Relaxed structures from a DFT study of Si at the Σ3 (111)[1-10] symmetric tilt grain boundary in fcc Ir

They can include metastable forms and reference structures, such as a clean host or a free molecule. Learned potentials proposed many of the starting structures, and made any amorphous part.

A periodic cell (143 Ir and 1 Si atoms), relaxed in r2SCAN with the first 12 atoms held:
144
Lattice="8.1564 -4.7091 0 8.1564 4.7091 0 0 0 26.646" pbc="T T T"
Ir 6.118 -3.532 0
Ir 8.836 -3.532 0
Ir 2.04 -1.177 0
Ir 4.758 -1.177 0
Ir 7.477 -1.177 0
Ir 10.196 -1.177 0
Ir 12.914 -1.177 0
Ir 3.399 1.177 0
Ir 6.117 1.177 0
Ir 8.836 1.177 0
Ir 11.555 1.177 0
Ir 7.477 3.532 0
Ir 3.399 -1.963 2.23
Ir 6.118 -1.962 2.23
Ir 8.838 -1.963 2.23
Ir 11.556 -1.963 2.23
Ir 2.04 0.392 2.23
Ir 4.762 0.39 2.233
Ir 7.477 0.392 2.23
Ir 10.197 0.394 2.233
Ir 12.916 0.392 2.23
Ir 15.632 0.391 2.233
Ir 6.119 2.747 2.23
Ir 8.838 2.746 2.23
Ir 4.758 -2.747 4.438
Ir 7.477 -2.748 4.436
Ir 10.196 -2.747 4.442
Ir 0.679 -0.393 4.436
Ir 3.4 -0.393 4.436
Ir 6.123 -0.395 4.449
Ir 8.837 -0.392 4.436
Ir 11.555 -0.392 4.436
Ir 14.27 -0.395 4.448
Ir 4.759 1.961 4.436
Ir 7.477 1.962 4.438
Ir 10.196 1.967 4.448
Ir 6.122 -3.529 6.665
Ir 8.84 -3.532 6.662
Ir 4.754 -1.177 6.665
Ir 7.477 -1.177 6.659
Ir 10.198 -1.181 6.662
Ir 12.918 -1.177 6.658
Ir 3.398 1.178 6.662
Ir 6.115 1.181 6.665
Ir 8.836 1.172 6.665
Ir 11.558 1.171 6.664
Ir 7.483 3.532 6.664
Ir 10.197 3.529 6.658
Ir 7.481 -4.316 8.888
Ir 6.119 -1.96 8.888
Ir 8.849 -1.97 8.896
Ir 11.546 -1.969 8.896
Ir 2.04 0.403 8.896
Ir 4.757 0.393 8.888
Ir 7.475 0.39 8.888
Ir 10.197 0.388 8.888
Ir 12.919 0.39 8.889
Ir 6.12 2.749 8.888
Ir 8.84 2.744 8.888
Ir 11.555 2.743 8.888
Ir 4.76 -2.748 11.094
Ir 7.51 -2.748 11.091
Si 10.198 -2.748 11.131
Ir 0.697 -0.368 11.092
Ir 3.384 -0.367 11.091
Ir 6.12 -0.394 11.094
Ir 8.854 -0.421 11.091
Ir 11.542 -0.42 11.091
Ir 14.274 -0.394 11.094
Ir 4.729 1.961 11.091
Ir 7.479 1.962 11.094
Ir 10.197 1.962 11.094
Ir 8.844 -3.531 13.299
Ir 2.042 -1.177 13.319
Ir 4.762 -1.176 13.319
Ir 7.481 -1.18 13.318
Ir 10.198 -1.185 13.299
Ir 12.915 -1.18 13.319
Ir 3.395 1.179 13.298
Ir 6.119 1.173 13.319
Ir 8.841 1.175 13.319
Ir 11.555 1.175 13.318
Ir 14.278 1.174 13.319
Ir 7.478 3.532 13.319
Ir 4.759 -2.748 15.547
Ir 7.479 -2.745 15.548
Ir 10.197 -2.748 15.532
Ir 0.683 -0.395 15.547
Ir 3.397 -0.394 15.548
Ir 8.835 -0.395 15.548
Ir 11.559 -0.395 15.547
Ir 4.758 1.964 15.548
Ir 7.478 1.962 15.547
Ir 6.117 -0.392 15.552
Ir 14.277 -0.393 15.552
Ir 10.197 1.959 15.551
Ir 7.478 -4.317 17.758
Ir 3.399 -1.962 17.756
Ir 6.119 -1.963 17.756
Ir 8.839 -1.964 17.756
Ir 11.554 -1.964 17.756
Ir 2.04 0.394 17.756
Ir 4.757 0.393 17.758
Ir 7.478 0.391 17.756
Ir 10.196 0.391 17.758
Ir 12.914 0.391 17.756
Ir 6.117 2.746 17.756
Ir 8.837 2.748 17.756
Ir 8.837 -3.533 19.981
Ir 2.04 -1.178 19.982
Ir 4.76 -1.179 19.98
Ir 7.479 -1.178 19.982
Ir 10.197 -1.178 19.981
Ir 12.916 -1.178 19.982
Ir 3.4 1.176 19.981
Ir 6.12 1.177 19.98
Ir 8.837 1.178 19.98
Ir 11.557 1.178 19.98
Ir 14.274 1.176 19.98
Ir 7.477 3.53 19.98
Ir 4.758 -2.748 22.204
Ir 7.478 -2.747 22.206
Ir 10.197 -2.748 22.205
Ir 0.681 -0.393 22.206
Ir 3.398 -0.392 22.206
Ir 6.118 -0.393 22.204
Ir 8.837 -0.394 22.206
Ir 11.556 -0.393 22.206
Ir 14.274 -0.393 22.204
Ir 4.758 1.962 22.206
Ir 7.478 1.962 22.204
Ir 10.196 1.962 22.204
Ir 7.476 -4.317 24.415
Ir 3.398 -1.962 24.415
Ir 6.117 -1.962 24.414
Ir 8.836 -1.962 24.416
Ir 11.555 -1.962 24.416
Ir 2.039 0.393 24.416
Ir 4.758 0.393 24.415
Ir 7.476 0.393 24.414
Ir 10.195 0.393 24.415
Ir 12.914 0.393 24.415
Ir 6.117 2.748 24.415
Ir 8.835 2.747 24.415

A periodic cell (143 Ir and 1 Si atoms), relaxed in r2SCAN with the first 12 atoms held:
144
Lattice="8.1564 -4.7091 0 8.1564 4.7091 0 0 0 26.646" pbc="T T T"
Ir 6.118 -3.532 0
Ir 8.836 -3.532 0
Ir 2.04 -1.177 0
Ir 4.758 -1.177 0
Ir 7.477 -1.177 0
Ir 10.196 -1.177 0
Ir 12.914 -1.177 0
Ir 3.399 1.177 0
Ir 6.117 1.177 0
Ir 8.836 1.177 0
Ir 11.555 1.177 0
Ir 7.477 3.532 0
Ir 7.479 -4.317 2.23
Ir 3.399 -1.963 2.232
Ir 6.119 -1.963 2.231
Ir 8.837 -1.964 2.23
Ir 11.556 -1.962 2.231
Ir 2.04 0.392 2.23
Ir 4.759 0.392 2.232
Ir 7.478 0.392 2.232
Ir 10.197 0.392 2.232
Ir 12.915 0.392 2.232
Ir 6.119 2.747 2.232
Ir 8.837 2.746 2.231
Ir 4.759 -2.747 4.439
Ir 7.478 -2.748 4.441
Ir 10.196 -2.748 4.44
Ir 0.681 -0.392 4.44
Ir 3.402 -0.394 4.444
Ir 6.118 -0.393 4.439
Ir 8.837 -0.39 4.443
Ir 11.556 -0.393 4.44
Ir 14.272 -0.394 4.443
Ir 4.759 1.962 4.44
Ir 7.478 1.961 4.44
Ir 10.196 1.962 4.44
Ir 6.121 -3.534 6.663
Ir 8.838 -3.533 6.669
Ir 2.04 -1.177 6.662
Ir 4.763 -1.18 6.672
Ir 7.48 -1.179 6.663
Ir 10.196 -1.179 6.662
Ir 12.913 -1.18 6.671
Ir 3.399 1.176 6.662
Ir 6.12 1.177 6.662
Ir 8.838 1.18 6.671
Ir 11.557 1.176 6.662
Ir 7.479 3.533 6.662
Ir 7.481 -4.316 8.893
Ir 6.116 -1.961 8.88
Ir 8.838 -1.966 8.893
Ir 11.563 -1.96 8.879
Ir 2.04 0.392 8.892
Ir 4.757 0.395 8.889
Ir 7.476 0.388 8.889
Ir 10.201 0.387 8.89
Ir 12.918 0.396 8.889
Ir 6.125 2.745 8.89
Ir 8.839 2.74 8.879
Ir 11.552 2.746 8.889
Ir 7.491 -2.755 11.124
Ir 10.185 -2.754 11.122
Ir 4.762 -2.744 11.097
Ir 0.68 -0.379 11.122
Ir 3.397 -0.391 11.097
Ir 6.117 -0.397 11.097
Ir 8.838 -0.397 11.096
Ir 11.558 -0.397 11.097
Ir 14.278 -0.392 11.096
Ir 4.757 1.965 11.099
Ir 7.483 1.962 11.097
Ir 10.192 1.962 11.099
Ir 6.141 -3.543 13.322
Si 8.842 -3.535 13.322
Ir 2.042 -1.157 13.323
Ir 4.763 -1.18 13.323
Ir 7.498 -1.192 13.322
Ir 10.182 -1.187 13.322
Ir 12.915 -1.179 13.322
Ir 3.382 1.165 13.323
Ir 6.122 1.176 13.322
Ir 8.838 1.178 13.322
Ir 11.559 1.175 13.322
Ir 7.478 3.549 13.322
Ir 7.491 -2.755 15.523
Ir 10.185 -2.754 15.522
Ir 4.762 -2.744 15.548
Ir 0.681 -0.379 15.522
Ir 3.398 -0.392 15.549
Ir 6.117 -0.397 15.548
Ir 8.838 -0.397 15.548
Ir 11.559 -0.397 15.548
Ir 14.279 -0.392 15.548
Ir 4.758 1.965 15.547
Ir 7.483 1.961 15.548
Ir 10.193 1.961 15.547
Ir 7.48 -4.317 17.753
Ir 6.115 -1.961 17.767
Ir 8.838 -1.965 17.753
Ir 11.562 -1.96 17.766
Ir 2.038 0.393 17.753
Ir 4.757 0.396 17.756
Ir 7.475 0.388 17.756
Ir 10.2 0.387 17.756
Ir 12.918 0.396 17.756
Ir 6.124 2.746 17.756
Ir 8.838 2.741 17.766
Ir 11.551 2.746 17.756
Ir 6.12 -3.533 19.983
Ir 8.838 -3.533 19.976
Ir 2.041 -1.176 19.983
Ir 4.762 -1.18 19.973
Ir 7.48 -1.179 19.983
Ir 10.196 -1.178 19.983
Ir 12.913 -1.18 19.974
Ir 3.399 1.176 19.983
Ir 6.119 1.177 19.984
Ir 8.838 1.181 19.974
Ir 11.556 1.176 19.984
Ir 7.478 3.532 19.983
Ir 4.759 -2.747 22.206
Ir 7.479 -2.748 22.205
Ir 10.196 -2.748 22.205
Ir 0.681 -0.392 22.205
Ir 3.402 -0.394 22.202
Ir 6.118 -0.393 22.206
Ir 8.838 -0.39 22.202
Ir 11.557 -0.394 22.206
Ir 14.273 -0.395 22.202
Ir 4.759 1.962 22.206
Ir 7.479 1.962 22.206
Ir 10.196 1.961 22.206
Ir 7.477 -4.316 24.416
Ir 3.399 -1.962 24.414
Ir 6.118 -1.962 24.415
Ir 8.836 -1.963 24.416
Ir 11.555 -1.962 24.415
Ir 2.039 0.393 24.416
Ir 4.758 0.392 24.414
Ir 7.477 0.392 24.414
Ir 10.196 0.392 24.414
Ir 12.915 0.393 24.414
Ir 6.118 2.747 24.414
Ir 8.836 2.747 24.415

A periodic cell (144 Ir and 1 Si atoms), relaxed in r2SCAN with the first 12 atoms held:
145
Lattice="8.1564 -4.7091 0 8.1564 4.7091 0 0 0 26.646" pbc="T T T"
Ir 6.118 -3.532 0
Ir 8.836 -3.532 0
Ir 2.04 -1.177 0
Ir 4.758 -1.177 0
Ir 7.477 -1.177 0
Ir 10.196 -1.177 0
Ir 12.914 -1.177 0
Ir 3.399 1.177 0
Ir 6.117 1.177 0
Ir 8.836 1.177 0
Ir 11.555 1.177 0
Ir 7.477 3.532 0
Ir 7.478 -4.316 2.222
Ir 6.116 -1.961 2.218
Ir 8.837 -1.964 2.222
Ir 11.558 -1.961 2.218
Ir 2.038 0.393 2.221
Ir 4.756 0.395 2.214
Ir 7.476 0.388 2.214
Ir 10.197 0.388 2.214
Ir 12.918 0.395 2.214
Ir 6.122 2.748 2.214
Ir 8.837 2.744 2.218
Ir 11.552 2.748 2.214
Ir 7.472 -2.744 4.415
Ir 10.199 -2.744 4.415
Ir 3.403 -0.395 4.414
Ir 6.113 -0.388 4.415
Ir 8.836 -0.387 4.414
Ir 11.558 -0.388 4.415
Ir 14.269 -0.395 4.414
Ir 4.763 1.964 4.415
Ir 7.475 1.957 4.415
Ir 10.197 1.957 4.415
Ir 12.908 1.963 4.415
Ir 8.836 4.312 4.415
Ir 6.096 -3.514 6.61
Ir 8.835 -3.531 6.629
Ir 4.76 -1.179 6.645
Ir 7.451 -1.168 6.61
Ir 10.222 -1.169 6.61
Ir 12.913 -1.178 6.645
Ir 3.419 1.195 6.609
Ir 6.117 1.177 6.64
Ir 8.836 1.179 6.645
Ir 11.555 1.178 6.64
Ir 7.483 3.504 6.61
Ir 10.191 3.505 6.609
Ir 8.837 -1.75 8.713
Ir 2.224 0.286 8.714
Ir 15.45 0.285 8.713
Ir 6.118 -1.963 8.89
Ir 11.555 -1.962 8.892
Ir 4.791 0.4 8.889
Ir 7.455 0.416 8.889
Ir 10.22 0.416 8.888
Ir 12.883 0.4 8.889
Ir 6.109 2.714 8.888
Ir 8.836 2.747 8.892
Ir 11.565 2.715 8.889
Si 8.837 -3.533 10.04
Ir 3.394 -0.39 11.115
Ir 6.105 -0.355 11.11
Ir 8.838 -0.402 11.113
Ir 11.571 -0.354 11.11
Ir 14.283 -0.39 11.113
Ir 7.452 1.929 11.11
Ir 10.224 1.93 11.11
Ir 4.801 1.953 11.11
Ir 12.876 1.954 11.11
Ir 7.27 -2.628 11.314
Ir 10.406 -2.627 11.312
Ir 8.837 4.075 11.312
Ir 8.841 -3.535 13.382
Ir 2.076 -1.192 13.415
Ir 4.76 -1.179 13.363
Ir 12.919 -1.178 13.364
Ir 7.486 -1.143 13.417
Ir 10.192 -1.144 13.416
Ir 3.429 1.153 13.415
Ir 6.12 1.175 13.369
Ir 8.839 1.173 13.364
Ir 11.559 1.176 13.369
Ir 14.248 1.152 13.417
Ir 7.446 3.518 13.416
Ir 7.478 -2.748 15.606
Ir 10.2 -2.747 15.607
Ir 3.406 -0.397 15.615
Ir 6.12 -0.391 15.606
Ir 8.839 -0.387 15.616
Ir 11.557 -0.392 15.605
Ir 14.27 -0.398 15.616
Ir 4.762 1.96 15.606
Ir 7.477 1.96 15.605
Ir 10.2 1.959 15.606
Ir 12.915 1.96 15.606
Ir 8.838 4.313 15.607
Ir 6.118 -1.962 17.804
Ir 8.837 -1.961 17.803
Ir 11.558 -1.962 17.805
Ir 2.044 0.39 17.803
Ir 4.762 0.393 17.81
Ir 7.475 0.393 17.81
Ir 10.2 0.393 17.81
Ir 12.913 0.393 17.811
Ir 15.632 0.391 17.803
Ir 6.119 2.742 17.81
Ir 8.838 2.744 17.805
Ir 11.556 2.742 17.81
Ir 6.121 -3.532 20.019
Ir 8.838 -3.533 20.015
Ir 2.039 -1.177 20.02
Ir 4.759 -1.178 20.017
Ir 7.479 -1.18 20.019
Ir 10.197 -1.18 20.019
Ir 12.917 -1.178 20.017
Ir 3.398 1.177 20.02
Ir 6.119 1.176 20.022
Ir 8.838 1.176 20.017
Ir 11.556 1.176 20.022
Ir 7.48 3.532 20.019
Ir 4.759 -2.748 22.231
Ir 7.478 -2.748 22.23
Ir 10.196 -2.748 22.23
Ir 0.68 -0.393 22.23
Ir 3.399 -0.393 22.229
Ir 6.118 -0.393 22.231
Ir 8.837 -0.393 22.23
Ir 11.556 -0.393 22.231
Ir 14.275 -0.393 22.23
Ir 4.759 1.962 22.231
Ir 7.478 1.961 22.231
Ir 10.196 1.962 22.231
Ir 7.477 -4.316 24.43
Ir 3.398 -1.962 24.428
Ir 6.117 -1.962 24.429
Ir 8.836 -1.962 24.43
Ir 11.554 -1.962 24.429
Ir 2.038 0.393 24.43
Ir 4.757 0.393 24.428
Ir 7.476 0.393 24.429
Ir 10.195 0.392 24.429
Ir 12.914 0.393 24.429
Ir 6.117 2.748 24.429
Ir 8.836 2.748 24.429

A slab (144 Ir and 1 Si atoms), relaxed in r2SCAN with the first 12 atoms held:
145
Lattice="8.1564 -4.7091 0 8.1564 4.7091 0 0 0 37.32" pbc="T T F"
Ir 6.118 -3.532 19.77
Ir 8.836 -3.532 19.77
Ir 2.04 -1.178 19.77
Ir 4.759 -1.178 19.77
Ir 7.477 -1.178 19.77
Ir 10.196 -1.178 19.77
Ir 12.915 -1.178 19.77
Ir 3.399 1.177 19.77
Ir 6.118 1.177 19.77
Ir 8.837 1.177 19.77
Ir 11.556 1.177 19.77
Ir 7.477 3.531 19.77
Si 10.196 -2.747 4.787
Ir 8.755 -3.577 6.438
Ir 10.194 -1.085 6.438
Ir 3.479 1.131 6.439
Ir 4.76 -1.19 6.505
Ir 7.457 -1.166 6.51
Ir 12.935 -1.165 6.51
Ir 6.13 1.182 6.505
Ir 8.824 1.187 6.505
Ir 11.566 1.185 6.505
Ir 14.259 1.183 6.505
Ir 7.475 3.518 6.505
Ir 10.195 3.508 6.51
Ir 4.757 -2.747 8.675
Ir 7.487 -2.738 8.675
Ir 10.194 -2.746 8.671
Ir 0.69 -0.385 8.674
Ir 3.384 -0.385 8.674
Ir 6.114 -0.391 8.681
Ir 8.834 -0.406 8.675
Ir 11.554 -0.405 8.674
Ir 14.275 -0.391 8.68
Ir 4.745 1.971 8.674
Ir 7.476 1.963 8.675
Ir 10.194 1.961 8.68
Ir 7.476 -4.317 10.877
Ir 6.113 -1.96 10.886
Ir 8.833 -1.96 10.88
Ir 11.558 -1.961 10.88
Ir 2.039 0.389 10.88
Ir 4.758 0.392 10.877
Ir 7.472 0.395 10.885
Ir 10.195 0.393 10.877
Ir 12.918 0.396 10.885
Ir 6.122 2.749 10.885
Ir 8.835 2.742 10.885
Ir 11.556 2.742 10.885
Ir 6.118 -3.533 13.108
Ir 8.838 -3.531 13.109
Ir 2.039 -1.173 13.111
Ir 4.758 -1.177 13.108
Ir 7.481 -1.18 13.111
Ir 10.196 -1.18 13.109
Ir 12.911 -1.18 13.111
Ir 3.397 1.178 13.109
Ir 6.118 1.177 13.108
Ir 8.837 1.177 13.108
Ir 11.555 1.177 13.108
Ir 7.478 3.532 13.108
Ir 4.757 -2.747 15.332
Ir 7.475 -2.747 15.331
Ir 10.195 -2.747 15.336
Ir 3.399 -0.393 15.331
Ir 6.117 -0.393 15.332
Ir 8.835 -0.391 15.331
Ir 11.554 -0.391 15.332
Ir 14.272 -0.393 15.332
Ir 4.758 1.962 15.331
Ir 7.476 1.963 15.332
Ir 10.195 1.964 15.332
Ir 8.834 4.316 15.332
Ir 7.477 -4.316 17.541
Ir 3.398 -1.962 17.541
Ir 6.117 -1.962 17.541
Ir 8.836 -1.962 17.543
Ir 11.554 -1.962 17.543
Ir 2.038 0.393 17.543
Ir 4.756 0.393 17.541
Ir 7.476 0.393 17.541
Ir 10.195 0.392 17.541
Ir 12.914 0.392 17.541
Ir 6.117 2.747 17.541
Ir 8.836 2.747 17.541
Ir 7.475 -4.316 22.001
Ir 3.397 -1.961 22.002
Ir 6.116 -1.961 22.002
Ir 8.835 -1.961 22.001
Ir 11.553 -1.961 22.001
Ir 2.038 0.393 22.001
Ir 4.757 0.393 22.001
Ir 7.475 0.394 22.002
Ir 10.194 0.393 22.001
Ir 12.913 0.393 22.002
Ir 6.116 2.748 22.002
Ir 8.835 2.748 22.002
Ir 4.757 -2.746 24.211
Ir 7.476 -2.746 24.21
Ir 10.195 -2.746 24.21
Ir 0.679 -0.392 24.21
Ir 3.398 -0.392 24.21
Ir 6.117 -0.392 24.21
Ir 8.835 -0.392 24.21
Ir 11.554 -0.392 24.21
Ir 14.273 -0.392 24.21
Ir 4.757 1.963 24.21
Ir 7.476 1.963 24.211
Ir 10.195 1.963 24.21
Ir 6.119 -3.532 26.441
Ir 8.837 -3.532 26.441
Ir 2.04 -1.177 26.441
Ir 4.759 -1.177 26.441
Ir 7.478 -1.177 26.441
Ir 10.197 -1.177 26.441
Ir 12.916 -1.177 26.441
Ir 3.4 1.177 26.441
Ir 6.119 1.177 26.441
Ir 8.837 1.177 26.441
Ir 11.556 1.177 26.441
Ir 7.478 3.532 26.441
Ir 7.477 -4.316 28.648
Ir 3.399 -1.962 28.648
Ir 6.118 -1.962 28.648
Ir 8.836 -1.962 28.648
Ir 11.555 -1.962 28.648
Ir 2.039 0.393 28.648
Ir 4.758 0.393 28.648
Ir 7.477 0.393 28.648
Ir 10.196 0.393 28.648
Ir 12.915 0.393 28.648
Ir 6.118 2.748 28.648
Ir 8.836 2.748 28.648
Ir 4.759 -2.747 30.818
Ir 7.477 -2.747 30.818
Ir 10.196 -2.747 30.818
Ir 0.68 -0.392 30.818
Ir 3.399 -0.392 30.818
Ir 6.118 -0.392 30.818
Ir 8.837 -0.392 30.818
Ir 11.556 -0.392 30.818
Ir 14.274 -0.392 30.818
Ir 4.759 1.962 30.818
Ir 7.477 1.962 30.818
Ir 10.196 1.963 30.818

A slab (144 Ir and 1 Si atoms), relaxed in r2SCAN with the first 12 atoms held:
145
Lattice="8.1564 -4.7091 0 8.1564 4.7091 0 0 0 37.32" pbc="T T F"
Ir 6.118 -3.532 19.77
Ir 8.836 -3.532 19.77
Ir 2.04 -1.178 19.77
Ir 4.759 -1.178 19.77
Ir 7.477 -1.178 19.77
Ir 10.196 -1.178 19.77
Ir 12.915 -1.178 19.77
Ir 3.399 1.177 19.77
Ir 6.118 1.177 19.77
Ir 8.837 1.177 19.77
Ir 11.556 1.177 19.77
Ir 7.477 3.531 19.77
Si 2.038 0.393 4.686
Ir 8.808 -3.516 6.418
Ir 3.426 1.193 6.418
Ir 10.195 3.5 6.418
Ir 6.119 -3.531 6.511
Ir 4.791 -1.196 6.5
Ir 7.476 -1.18 6.511
Ir 12.914 -1.179 6.512
Ir 10.195 -1.14 6.5
Ir 6.114 1.179 6.511
Ir 8.837 1.178 6.512
Ir 11.552 1.179 6.511
Ir 7.444 3.513 6.5
Ir 10.194 -2.756 8.655
Ir 4.752 -2.742 8.673
Ir 7.467 -2.742 8.705
Ir 0.687 -0.387 8.655
Ir 3.388 -0.387 8.655
Ir 6.11 -0.39 8.673
Ir 8.837 -0.398 8.673
Ir 11.551 -0.398 8.672
Ir 14.279 -0.39 8.673
Ir 4.765 1.968 8.703
Ir 7.479 1.968 8.672
Ir 10.194 1.953 8.703
Ir 7.477 -4.316 10.879
Ir 6.109 -1.958 10.891
Ir 8.836 -1.963 10.879
Ir 11.555 -1.963 10.878
Ir 2.039 0.392 10.866
Ir 4.758 0.393 10.879
Ir 7.477 0.392 10.88
Ir 10.195 0.384 10.892
Ir 12.915 0.392 10.88
Ir 8.837 2.747 10.878
Ir 11.554 2.746 10.879
Ir 6.124 2.751 10.892
Ir 6.12 -3.533 13.111
Ir 8.839 -3.534 13.107
Ir 2.039 -1.175 13.107
Ir 4.76 -1.179 13.106
Ir 7.479 -1.179 13.111
Ir 10.196 -1.176 13.106
Ir 12.913 -1.179 13.111
Ir 3.396 1.175 13.107
Ir 6.116 1.176 13.11
Ir 8.837 1.179 13.111
Ir 11.555 1.179 13.11
Ir 7.476 3.53 13.106
Ir 4.758 -2.747 15.332
Ir 7.477 -2.747 15.333
Ir 10.195 -2.747 15.332
Ir 0.68 -0.392 15.332
Ir 3.398 -0.392 15.332
Ir 6.117 -0.393 15.332
Ir 8.836 -0.391 15.331
Ir 11.554 -0.391 15.332
Ir 14.272 -0.393 15.331
Ir 4.757 1.962 15.333
Ir 7.475 1.962 15.332
Ir 10.195 1.963 15.333
Ir 7.477 -4.316 17.541
Ir 3.398 -1.962 17.541
Ir 6.117 -1.962 17.542
Ir 8.836 -1.963 17.541
Ir 11.554 -1.963 17.541
Ir 2.038 0.393 17.546
Ir 4.757 0.393 17.541
Ir 7.476 0.393 17.541
Ir 10.195 0.392 17.542
Ir 12.914 0.392 17.541
Ir 6.117 2.747 17.542
Ir 8.836 2.748 17.541
Ir 7.475 -4.316 22.001
Ir 3.397 -1.961 22.001
Ir 6.116 -1.961 22.002
Ir 8.834 -1.961 22.001
Ir 11.553 -1.961 22.001
Ir 2.037 0.393 22.001
Ir 4.756 0.394 22.001
Ir 7.475 0.393 22.001
Ir 10.194 0.393 22.002
Ir 12.913 0.394 22.001
Ir 6.116 2.748 22.002
Ir 8.835 2.748 22.001
Ir 4.757 -2.746 24.211
Ir 7.476 -2.746 24.211
Ir 10.194 -2.746 24.21
Ir 0.679 -0.392 24.21
Ir 3.397 -0.392 24.21
Ir 6.116 -0.392 24.211
Ir 8.835 -0.392 24.211
Ir 11.554 -0.392 24.211
Ir 14.272 -0.392 24.211
Ir 4.757 1.963 24.211
Ir 7.476 1.963 24.211
Ir 10.194 1.963 24.211
Ir 6.118 -3.532 26.442
Ir 8.837 -3.532 26.441
Ir 2.039 -1.177 26.441
Ir 4.758 -1.177 26.442
Ir 7.477 -1.178 26.442
Ir 10.196 -1.177 26.442
Ir 12.915 -1.177 26.442
Ir 3.399 1.177 26.441
Ir 6.118 1.177 26.442
Ir 8.837 1.177 26.442
Ir 11.555 1.177 26.442
Ir 7.477 3.532 26.442
Ir 7.476 -4.316 28.648
Ir 3.398 -1.962 28.648
Ir 6.117 -1.962 28.648
Ir 8.836 -1.962 28.648
Ir 11.554 -1.962 28.648
Ir 2.038 0.393 28.648
Ir 4.757 0.393 28.648
Ir 7.476 0.393 28.648
Ir 10.195 0.393 28.648
Ir 12.914 0.393 28.648
Ir 6.117 2.748 28.648
Ir 8.835 2.748 28.648
Ir 4.758 -2.746 30.819
Ir 7.476 -2.747 30.819
Ir 10.195 -2.746 30.819
Ir 0.679 -0.392 30.819
Ir 3.398 -0.392 30.819
Ir 6.117 -0.392 30.819
Ir 8.836 -0.392 30.819
Ir 11.554 -0.392 30.819
Ir 14.273 -0.392 30.819
Ir 4.758 1.963 30.819
Ir 7.476 1.963 30.819
Ir 10.195 1.962 30.819

A slab (143 Ir and 1 Si atoms), relaxed in r2SCAN with the first 12 atoms held:
144
Lattice="8.1564 -4.7091 0 8.1564 4.7091 0 0 0 37.32" pbc="T T F"
Ir 6.118 -3.532 19.77
Ir 8.836 -3.532 19.77
Ir 2.04 -1.178 19.77
Ir 4.759 -1.178 19.77
Ir 7.477 -1.178 19.77
Ir 10.196 -1.178 19.77
Ir 12.915 -1.178 19.77
Ir 3.399 1.177 19.77
Ir 6.118 1.177 19.77
Ir 8.837 1.177 19.77
Ir 11.556 1.177 19.77
Ir 7.477 3.531 19.77
Ir 6.116 -3.531 6.502
Ir 8.834 -3.531 6.502
Ir 2.037 -1.177 6.502
Ir 4.756 -1.177 6.502
Ir 7.475 -1.177 6.502
Ir 10.194 -1.177 6.502
Ir 12.913 -1.177 6.502
Ir 3.397 1.178 6.502
Ir 6.115 1.178 6.502
Ir 8.834 1.178 6.502
Ir 11.553 1.178 6.502
Ir 7.475 3.533 6.502
Ir 4.756 -2.746 8.672
Ir 7.475 -2.746 8.673
Ir 10.194 -2.746 8.672
Ir 0.678 -0.392 8.673
Ir 3.397 -0.392 8.673
Ir 6.115 -0.392 8.673
Ir 8.834 -0.392 8.673
Ir 11.553 -0.392 8.673
Ir 14.272 -0.392 8.673
Ir 4.756 1.963 8.673
Ir 7.475 1.963 8.672
Ir 10.194 1.963 8.673
Ir 7.476 -4.316 10.88
Ir 3.397 -1.962 10.88
Ir 6.117 -1.962 10.88
Ir 8.835 -1.962 10.88
Ir 11.554 -1.962 10.88
Ir 2.038 0.393 10.88
Ir 4.757 0.393 10.88
Ir 7.476 0.393 10.88
Ir 10.194 0.393 10.88
Ir 12.913 0.393 10.88
Ir 6.116 2.747 10.88
Ir 8.835 2.747 10.88
Ir 6.117 -3.532 13.108
Ir 8.836 -3.532 13.108
Ir 2.039 -1.177 13.108
Ir 4.758 -1.177 13.108
Ir 7.476 -1.177 13.108
Ir 10.195 -1.177 13.108
Ir 12.914 -1.177 13.108
Ir 3.398 1.177 13.108
Ir 6.117 1.177 13.108
Ir 8.836 1.177 13.108
Ir 11.555 1.177 13.108
Ir 7.476 3.532 13.108
Ir 4.757 -2.747 15.331
Ir 7.476 -2.746 15.332
Ir 10.195 -2.747 15.331
Ir 0.679 -0.392 15.332
Ir 3.397 -0.392 15.332
Ir 6.116 -0.392 15.332
Ir 8.835 -0.392 15.332
Ir 11.554 -0.393 15.332
Ir 14.273 -0.392 15.332
Ir 4.757 1.963 15.332
Ir 7.476 1.962 15.331
Ir 10.195 1.962 15.332
Ir 7.476 -4.317 17.542
Ir 3.398 -1.962 17.542
Ir 6.117 -1.962 17.541
Ir 8.836 -1.962 17.541
Ir 11.554 -1.962 17.541
Ir 2.039 0.393 17.541
Ir 4.758 0.393 17.542
Ir 7.476 0.393 17.541
Ir 10.195 0.392 17.542
Ir 12.914 0.392 17.541
Ir 6.117 2.747 17.541
Ir 8.836 2.747 17.541
Ir 3.397 -1.962 22
Ir 6.116 -1.961 22
Ir 8.836 -1.962 22.001
Ir 11.552 -1.962 22
Ir 2.038 0.395 22
Ir 4.76 0.391 22.005
Ir 7.475 0.394 22
Ir 10.194 0.397 22.004
Ir 12.914 0.393 22
Ir 15.629 0.392 22.004
Ir 6.116 2.748 22
Ir 8.835 2.748 22
Ir 4.758 -2.747 24.206
Ir 7.477 -2.748 24.209
Ir 10.195 -2.747 24.216
Ir 0.679 -0.391 24.209
Ir 3.399 -0.391 24.21
Ir 6.12 -0.394 24.216
Ir 8.838 -0.392 24.209
Ir 11.553 -0.392 24.209
Ir 14.271 -0.394 24.217
Ir 4.757 1.961 24.21
Ir 7.477 1.963 24.206
Ir 10.196 1.966 24.217
Ir 6.121 -3.526 26.445
Ir 8.836 -3.533 26.445
Ir 4.753 -1.179 26.445
Ir 7.47 -1.173 26.422
Ir 10.197 -1.176 26.445
Ir 12.926 -1.172 26.422
Ir 3.402 1.176 26.444
Ir 6.117 1.184 26.445
Ir 8.833 1.172 26.445
Ir 11.562 1.171 26.445
Ir 7.486 3.529 26.445
Ir 10.198 3.52 26.422
Ir 6.122 -1.956 28.646
Ir 7.475 0.387 28.646
Ir 12.92 0.386 28.646
Ir 8.845 2.747 28.646
Ir 11.55 2.746 28.646
Ir 6.116 2.753 28.646
Ir 7.477 -4.318 28.655
Ir 8.848 -1.969 28.652
Ir 11.544 -1.97 28.654
Ir 2.041 0.407 28.654
Ir 4.76 0.392 28.656
Ir 10.197 0.393 28.655
Si 10.195 -2.745 30.745
Ir 7.487 -2.756 30.822
Ir 4.758 -2.746 30.825
Ir 0.678 -0.38 30.822
Ir 3.403 -0.38 30.821
Ir 6.127 -0.397 30.823
Ir 8.851 -0.397 30.822
Ir 11.544 -0.395 30.822
Ir 14.269 -0.397 30.823
Ir 4.749 1.953 30.821
Ir 7.477 1.963 30.825
Ir 10.197 1.97 30.823
